Computed properties of Cs2AlGaC4O12 (P-1)

Cs2AlGaC4O12 was built from CsAlC2O6 (R-3; itself a constructed crystal) by replacing 50% of the Al by Ga in an ordered pattern.

The geometry is from HSE06 (VASP, 520 eV cutoff) under symmetry constraints. Values from r2SCAN (VASP) and the machine-learned potential MACE-MPA-0 follow a separate relaxation.

Computing times, on virtual CPUs of a shared Intel Xeon server
Method | k-points | One run
HSE06 (VASP) | 3×2×2 | 8 min on 12 CPUs
r2SCAN (VASP) | 5×3×3 | 5.4 min on 2 CPUs
TPSS (VASP) | 5×3×3 | 16 min on 1 CPU
OFR2 (VASP) | 5×3×3 | 9.3 min on 1 CPU
HSE12 (VASP) | 3×2×2 | 6.5 min on 8 CPUs
MACE-MPA-0 | n/a | under 1 s on 1 CPU
One run is the wall time to compute the 20-atom cell from scratch, at fixed geometry with those k-points, plus any analysis of its bands, orbitals and charges, which differs between methods. Semilocal runs correct the energies, forces and stresses of HSE06 (VASP) for a coarse k-mesh, and a single run's time leaves them out.

The formation energy's elemental references include diamond-cubic C. The HSE06 k-mesh is coarse, which can put its gap about 0.05 eV off.

data_Cs2AlGaC4O12
_symmetry_space_group_name_H-M 'P-1'
_symmetry_Int_Tables_number 2
_cell_length_a 4.765
_cell_length_b 7.392
_cell_length_c 8.262
_cell_angle_alpha 68.18
_cell_angle_beta 89.96
_cell_angle_gamma 89.94
loop_
_atom_site_label
_atom_site_fract_x
_atom_site_fract_y
_atom_site_fract_z
C1 0.0019 0.6558 0.7782
C2 0.4983 0.6566 0.2844
O1 0.7344 0.3337 0.1949
O2 0.2395 0.3403 0.6821
O3 0.4189 0.6697 0.1318
O4 0.0838 0.3435 0.3688
O5 0.1744 0.335 0.1076
O6 0.3138 0.6609 0.3961
Ga1 0.5 0.5 0
Al1 0 0.5 0.5
Cs1 0 0 0
Cs2 0.5 0 0.5

Al has 6 O at 1.90 to 1.91 Å; Ga has 6 O at 1.97 to 1.98 Å; C has 3 O at 1.28 to 1.29 Å.

Property | HSE06 | r2SCAN | MACE-MPA-0
Band gap (eV) | 6.12 | 4.83 | n/a
Formation energy (eV/atom) | −1.862 | −1.945 | −1.933
Volume per atom (Å³) | 13.51 | 13.42 | 13.95
Bulk modulus (GPa) | n/a | n/a | 53
Harmonic-mean electron mass (m_e) | n/a | 1.349 | n/a

In HSE06 the gap is direct in this ordered cell; the valence edge is mainly O p.

At 0 K, MACE-MPA-0 finds no imaginary vibration in a supercell of 40 atoms.